Relaxed structures from a DFT study of interstitial Si near the interface of SiO2 on Si3N4

They can include metastable forms and reference structures, such as a clean host or a free molecule. Learned potentials proposed many of the starting structures, and made any amorphous part.

A periodic cell (H22N162O150Si195, charge +4), relaxed in HSE06:
529
Lattice="11.3 11.3 0 -11.3 11.3 0 0.0291 0.0511 25.4063" pbc="T T T"
O 6.139 10.203 0.069
Si -4.459 8.63 0.232
Si 6.827 8.71 0.2
O -5.005 10.161 0.16
N 1.793 6.463 0.346
Si -8.091 9.746 0.305
Si 3.13 9.665 0.278
O -0.849 10.573 0.257
O 10.519 10.638 0.319
O -2.191 17.081 0.308
O -2.297 5.879 0.371
N -0.612 7.853 0.411
N 1.665 17.739 0.373
N -0.626 19.226 0.379
Si -1.693 2.261 0.672
Si -1.697 13.599 0.726
O 4.997 5.974 0.806
N -7.133 8.371 0.824
N 4.164 8.387 0.784
O 4.978 17.232 0.821
O -0.243 2.941 0.945
N 1.619 9.245 0.876
N 1.662 20.582 0.87
Si 2.091 12.531 1.011
Si 1.132 2.023 1.057
N -7.523 11.153 1.111
N 3.489 11.257 1.089
Si -5.203 16.12 1.088
Si 6.159 16.15 1.103
Si 5.419 11.017 1.218
O -0.427 14.517 1.169
N -3.019 3.109 1.293
Si 3.473 3.811 1.336
Si -5.797 10.909 1.313
N -3.068 14.386 1.332
Si 3.541 15.159 1.349
Si -1.332 17.988 1.299
Si -1.302 6.609 1.407
N 6.19 12.409 1.582
N -5.015 12.32 1.706
O 2.856 13.731 1.739
O -8.759 13.833 1.68
N -4.682 7.974 1.825
N 6.624 8.045 1.806
Si -0.632 11.108 1.78
N 9.211 12.164 1.806
N -6.207 14.817 1.754
N 5.135 14.894 1.797
Si 10.59 11.151 1.89
N -1.972 12.219 1.86
N -0.102 5.511 2.01
Si 1.521 6.119 1.964
Si 1.544 17.497 2.02
N 0.809 12.101 2.088
Si -3.518 12.89 2.13
Si 7.742 12.917 2.05
N 0.65 0.894 2.225
N 2.712 4.955 2.335
Si 5.014 8.421 2.322
N 2.629 16.217 2.31
N -0.153 16.97 2.294
N -4.157 5.313 2.449
Si -6.277 8.421 2.37
N -4.233 16.633 2.446
Si 1.275 9.164 2.582
Si -0.326 15.271 2.585
Si 1.292 20.556 2.561
N 5.103 10.1 2.653
Si -3.258 3.903 2.809
N -0.332 9.789 2.822
N -6.108 10.052 2.825
Si -5.781 13.465 2.773
Si 5.514 13.504 2.76
Si -3.336 15.239 2.814
N -2.177 18.389 2.766
N -0.334 21.088 2.85
N -2.136 7.146 2.895
H -1.06 9.088 2.924
Si -7.55 11.027 2.905
Si -3.911 18.296 2.937
Si -3.889 6.958 2.953
Si 3.729 11.018 2.998
H -1.027 20.373 3.031
N 1.477 7.536 3.075
N 1.504 18.897 3.052
N 7.079 13.835 3.418
Si -0.327 4.622 3.464
H 3.686 6.902 3.504
N -8.931 10.206 3.531
N -4.196 13.864 3.485
H 3.683 18.126 3.459
N 2.372 10.14 3.551
N 0.862 14.578 3.567
N -1.722 15.424 3.64
N -6.897 7.49 3.688
N 4.477 7.511 3.678
N 4.339 12.537 3.693
N -6.997 12.574 3.661
Si 0.771 12.868 3.712
Si 0.682 1.697 3.836
N 0.863 3.428 3.752
N -1.814 3.849 3.751
Si 2.369 4.24 3.848
H -1.566 12.727 3.758
Si 2.263 15.498 3.807
Si -1.4 17.352 3.908
H -1.607 1.832 4.099
N -0.863 1.243 4.439
N -0.789 12.554 4.373
Si -1.639 6.74 4.528
N -0.141 6.005 4.646
N -4.46 7.423 4.575
N 6.921 7.467 4.598
N 2.422 5.681 4.712
Si 1.34 6.917 4.725
N 2.241 16.907 4.699
Si 1.416 18.354 4.686
N 1.961 12.406 4.881
N -9.363 12.457 4.917
N 3.363 14.816 4.93
N 3.428 3.538 4.99
N -2.747 16.94 5.019
N -0.194 17.874 5.048
N -2.862 5.583 5.099
Si -6.038 7.253 5.148
Si -9.416 10.736 5.125
Si 1.886 10.681 5.133
Si -7.798 13.178 5.117
Si 3.506 13.162 5.119
Si 5.305 7.242 5.168
H 7.394 13.796 5.214
H -3.661 13.856 5.163
Si -2.278 4.048 5.462
Si -2.163 15.47 5.546
N 0.318 10.399 5.687
Si -0.995 11.607 5.738
N 0.327 21.686 5.722
N -2.029 7.803 5.846
Si 10.258 11.584 5.786
Si 3.316 16.298 5.839
Si 3.311 5.008 5.943
Si -3.507 6.871 5.913
Si -3.412 18.195 5.912
N 4.875 5.689 5.975
N -3.084 14.125 5.984
N 8.029 14.061 5.973
N 4.851 17 5.96
N 2.173 19.036 6.056
N 1.854 7.707 6.203
N -8.194 10.209 6.244
N 3.05 10.153 6.28
N -2.357 10.717 6.275
N 8.88 10.672 6.308
H -0.462 5.023 6.374
H -5.723 10.721 6.442
H 5.516 10.723 6.412
N 5.055 8.306 6.537
N -6.166 8.316 6.566
N -2.014 18.937 6.577
N -1.145 4.335 6.663
N -7.122 12.876 6.69
N 4.106 12.871 6.71
Si -0.731 17.837 6.713
Si 3.348 8.516 6.802
Si -7.833 8.617 6.797
Si -1.994 9.106 6.891
N -1.233 16.128 6.894
Si -6.999 11.189 6.975
Si 4.251 11.161 6.994
H 0.638 14.668 7.087
N -0.531 12.238 7.246
Si -2.099 20.479 7.178
N -0.58 0.897 7.292
N 2.35 16.467 7.304
N -4.328 17.867 7.331
N 2.289 5.175 7.359
N -4.304 6.57 7.382
Si 0.348 10.658 7.385
Si -5.522 16.6 7.398
Si 5.761 16.613 7.398
Si 0.325 21.999 7.415
Si -3.839 13.836 7.527
Si 1.965 18.127 7.518
Si 7.435 13.857 7.562
N -5.238 14.863 7.606
N 6.01 14.891 7.636
Si 1.824 6.794 7.736
Si 7.873 10.997 7.737
N -3.564 9.199 7.764
N 7.556 9.286 7.82
Si -3.285 10.937 7.759
Si -4.927 8.164 7.86
Si 6.29 8.15 7.851
N -4.468 12.216 7.902
N 6.707 12.258 7.904
N -0.55 9.327 7.964
Si -6.64 13.879 8.092
Si 4.647 13.883 8.099
N 0.553 14.577 8.103
N 0.352 18.281 8.08
N -0.632 20.763 8.107
N -9.686 11.534 8.162
N 1.604 11.541 8.174
N 0.563 3.189 8.281
Si -1.07 3.833 8.255
N 3.163 7.688 8.32
Si -1.157 15.254 8.334
N 3.165 19.007 8.321
Si 0.507 1.53 8.414
Si 0.51 12.807 8.411
N -2.408 2.764 8.519
N -2.381 14.108 8.514
Si 1.946 4.081 8.63
Si 2.02 15.504 8.637
N -7.08 10.85 8.694
N 4.186 10.876 8.711
N 4.897 5.541 8.823
N 4.87 16.87 8.824
N 0.571 6.965 8.921
N -8.06 14.383 8.888
N 3.208 14.418 8.912
Si 0.259 19.797 9.139
N 8.793 11.248 9.16
N -2.375 11.256 9.188
Si -5.631 11.695 9.227
Si 0.233 8.61 9.302
Si 5.625 11.706 9.253
Si -6.982 7.05 9.439
Si 4.287 7.005 9.444
Si -8.718 10.946 9.421
N 5.596 8.14 9.458
N -5.661 8.167 9.457
Si 2.579 10.976 9.457
N -1.098 4.895 9.594
Si 9.375 12.808 9.597
Si -1.9 12.853 9.612
H -6.035 16.273 9.576
H 5.303 16.332 9.567
N -6.212 13.176 9.696
N 5.051 13.198 9.707
N -1.095 16.09 9.837
N 1.684 20.745 9.786
N 1.68 9.562 9.859
N -0.241 1.265 9.959
N -0.187 12.785 9.97
H -1.929 4.847 10.164
N 1.703 4.857 10.152
Si 0.239 5.759 10.203
N 1.688 16.195 10.206
N -4.797 10.671 10.261
N 6.424 10.683 10.302
H -2.009 16.157 10.273
Si -7.76 13.583 10.421
Si 3.543 13.605 10.443
Si -3.229 11.228 10.679
Si 8.009 11.223 10.673
N -8.905 12.244 10.673
N 2.388 12.313 10.678
Si 5.857 9.147 10.83
Si -5.397 9.162 10.839
Si 0.173 16.568 10.788
N -0.252 19.547 10.762
N -0.403 8.693 10.885
N 3.861 6.483 11.027
H -2.506 7.048 11.032
N -2.855 12.94 10.995
N 8.423 12.909 11.002
N 3.898 17.801 11.031
H -2.472 18.108 11.148
Si 2.916 5.02 11.35
Si 0.619 0.795 11.351
Si 0.653 12.196 11.389
Si 3.025 16.343 11.401
Si 1.191 20.369 11.388
Si 1.165 9.216 11.464
N -7.65 14.769 11.703
N 3.666 14.772 11.728
N -0.134 6.269 11.833
Si -1.336 7.545 11.768
Si -1.308 18.689 11.828
O 7.063 8.747 11.875
O -4.208 8.778 11.899
N -6.8 9.16 11.895
N 4.473 9.171 11.9
N -10.404 10.536 12.191
N 8.705 10.75 12.191
N -2.574 10.807 12.223
N -0.166 17.348 12.208
Si -7.495 7.64 12.337
Si 3.771 7.633 12.31
N 0.931 10.697 12.253
N 2.04 8.022 12.383
N 2.05 19.237 12.399
Si -2.213 12.513 12.511
Si 9.09 12.457 12.493
N -0.499 1.534 12.577
N -0.499 12.948 12.588
O 2.227 5.423 12.774
O 2.288 16.675 12.811
Si 1.151 6.624 12.93
O -5.699 16.036 12.921
O 5.56 16.055 12.94
Si 7.439 9.932 12.975
Si -3.827 9.957 13.001
N -5.191 11.071 13.007
N 6.096 11.059 13.019
Si 1.242 17.878 13.105
Si -6.78 14.837 13.249
N -1.708 8.181 13.309
Si -6.663 10.243 13.3
Si 4.62 10.236 13.307
Si 4.536 14.822 13.3
N -1.66 19.487 13.278
O -8.055 11.059 13.427
H -1.141 20.348 13.413
H -1.102 8.958 13.547
O 3.265 11.113 13.485
O -5.903 13.533 13.556
O 5.435 13.538 13.588
N 4.673 7.054 13.733
Si -9.607 10.664 13.724
O 8.06 12.91 13.682
O -3.264 12.976 13.669
N -6.657 7.059 13.777
Si 1.706 10.748 13.782
O -3.814 18.05 13.842
Si -5.295 5.964 13.932
O -3.865 6.769 13.877
Si -4.793 12.459 13.942
Si -5.272 17.263 13.894
Si 6.526 12.429 13.96
Si 0.14 1.838 14.116
O 1.198 3.044 14.177
Si 0.126 13.199 14.152
O 1.183 14.407 14.232
O 0.828 6.899 14.499
Si -2.895 7.943 14.52
O -10.352 11.805 14.543
Si -2.869 19.238 14.497
O 3.599 3.727 14.604
N 7.584 9.431 14.62
N -3.709 9.462 14.644
O 0.942 11.882 14.597
O 3.601 15.006 14.642
O 1.501 9.432 14.656
O 0.966 18.139 14.658
O 1.55 20.673 14.654
N 4.861 9.543 14.881
N -6.42 9.562 14.879
O -1.026 2.099 15.174
Si 4.527 7.914 15.228
O -1.058 13.434 15.193
Si -6.739 7.944 15.272
O 6.198 16.444 15.32
O -5.066 16.472 15.301
Si 2.247 3.266 15.409
Si 1.532 8.028 15.447
O -4.899 11.849 15.45
O 6.403 11.814 15.464
Si 2.248 14.575 15.467
Si -4.992 10.215 15.627
Si 6.296 10.177 15.625
Si 1.603 19.348 15.556
O 3.053 7.634 15.796
O -2.194 7.736 15.95
O -2.14 19.033 15.914
O 3.123 18.991 15.937
O -8.88 13.144 16.222
O -5.596 7.399 16.307
O 5.647 7.399 16.304
O 2.422 13.153 16.265
O 1.54 4.344 16.438
O 1.547 15.65 16.501
Si -4.947 5.948 16.716
Si -4.947 17.274 16.698
Si -1.048 1.957 16.779
O -0.775 5.777 16.806
Si -1.065 13.271 16.8
O 0.83 8.239 16.872
O -0.761 17.1 16.864
O 0.843 19.569 16.938
O 8.758 12.833 17.146
Si -1.987 6.755 17.217
O 6.161 9.949 17.232
O -5.142 9.98 17.228
O -2.551 12.823 17.163
Si -1.976 18.096 17.225
O 0.1 0.935 17.251
O -3.453 6.049 17.32
O 0.089 12.258 17.269
O -3.457 17.419 17.316
Si 0.222 4.642 17.38
Si -9.596 12.192 17.379
Si 1.692 12.183 17.4
Si 0.216 15.946 17.431
O -0.708 3.342 17.493
O -9.303 10.575 17.525
O 1.967 10.565 17.496
O -0.735 14.66 17.51
O -5.806 16.432 17.729
O 5.473 16.427 17.749
Si 1.216 9.242 18.099
Si 1.239 20.574 18.161
O -6.608 14.103 18.376
O 4.662 14.098 18.425
Si -3.329 13.084 18.544
Si 7.974 13.083 18.525
O -1.634 7.477 18.635
Si -5.469 10.774 18.612
Si 5.84 10.762 18.607
O -4.013 14.55 18.575
O 7.266 14.539 18.563
O -1.626 18.838 18.634
O -0.216 9.676 18.726
O -4.461 11.996 18.72
O 6.845 11.987 18.692
O -9.028 12.896 18.723
Si -5.484 15.214 18.724
Si 5.801 15.205 18.742
O -6.918 11.472 18.751
O 4.387 11.456 18.755
O 2.262 12.856 18.759
O -0.189 21.026 18.775
O 0.594 5.061 18.882
O 0.59 16.324 18.941
Si -7.464 12.952 19.127
O 2.097 8.392 19.19
Si 3.827 12.923 19.162
O 2.094 19.69 19.244
Si -1.329 8.806 19.52
Si -1.319 20.155 19.543
O -2.255 12.805 19.711
O 9.045 12.809 19.694
O -2.748 9.528 19.77
O 8.563 9.58 19.768
O -5.276 9.82 19.912
O 6.037 9.835 19.928
O 3.852 6.561 20.207
O -5.544 15.926 20.168
O 5.752 15.909 20.189
O 3.828 17.821 20.24
Si 0.739 4.953 20.482
Si 2.51 7.452 20.459
Si 0.758 16.218 20.537
Si 2.505 18.736 20.507
O 1.836 3.796 20.735
O 3.913 13.345 20.722
O -7.37 13.404 20.674
Si -3.945 9.81 20.837
Si 7.374 9.847 20.844
O 1.851 15.057 20.789
O 1.323 6.421 20.905
O -0.693 8.686 21.024
O 1.317 17.696 20.954
Si 4.846 5.6 21.072
Si 4.837 16.872 21.101
O -0.708 20.039 21.058
Si -2.333 12.24 21.219
Si 8.97 12.295 21.221
O -0.645 4.542 21.281
O -0.606 15.762 21.348
Si 3.137 3.232 21.507
O -3.636 11.287 21.48
O 7.677 11.321 21.494
O -1.062 11.306 21.557
O 10.253 11.376 21.575
Si 3.149 14.49 21.56
O 2.88 8.433 21.718
O 2.887 19.721 21.749
O 3.998 4.534 21.957
O -5.53 6.495 22.019
O 5.794 6.515 21.994
O -4.067 8.691 22.003
O 7.274 8.709 22.003
O 8.958 13.703 22.026
O 4.011 15.792 21.996
Si -0.479 9.906 22.088
O -2.294 13.617 22.07
Si -0.46 21.274 22.105
O 1.092 10.234 22.35
Si -1.267 3.55 22.441
O -10.181 10.255 22.356
Si -1.231 14.765 22.49
O -8.638 13.753 22.819
Si -4.513 7.393 22.874
Si 6.812 7.405 22.852
Si 2.16 9.184 22.931
O 2.68 13.73 22.896
O -0.031 2.684 23.003
Si -9.112 9.207 22.958
O -0.015 13.914 23.144
O -3.221 6.506 23.3
O -3.214 17.79 23.299
O -1.188 9.41 23.454
O -1.186 20.812 23.477
Si 1.397 2.921 23.669
O -1.99 4.328 23.678
O -2.024 15.555 23.671
O 1.457 4.597 23.776
O 1.271 8.129 23.788
Si 1.429 14.181 23.774
O 1.418 15.856 23.841
O 1.274 19.449 23.796
O 3.67 6.541 24.005
O -8.091 9.835 24.068
O 3.161 9.851 24.06
O 3.613 17.837 24.071
Si -2.972 5.365 24.428
N -5.224 7.79 24.394
N 6.106 7.818 24.377
Si -2.979 16.622 24.396
Si 2.547 5.484 24.583
Si 2.497 16.78 24.63
H 9.501 13.135 24.708
H -1.579 13.174 24.767
O 1.488 1.88 24.911
O -4.388 4.791 25.033
Si -1.377 9.23 25.032
O 1.553 13.121 25.027
O -4.383 16.082 25.047
Si -6.616 7.168 25.146
Si 4.706 7.17 25.1
Si -1.368 20.659 25.055
O 3.397 4.247 25.2
O 3.352 15.521 25.215
O -2.889 8.877 25.331
Si 1.033 7.948 25.363
O 8.396 9.046 25.363
Si 1.048 19.314 25.372
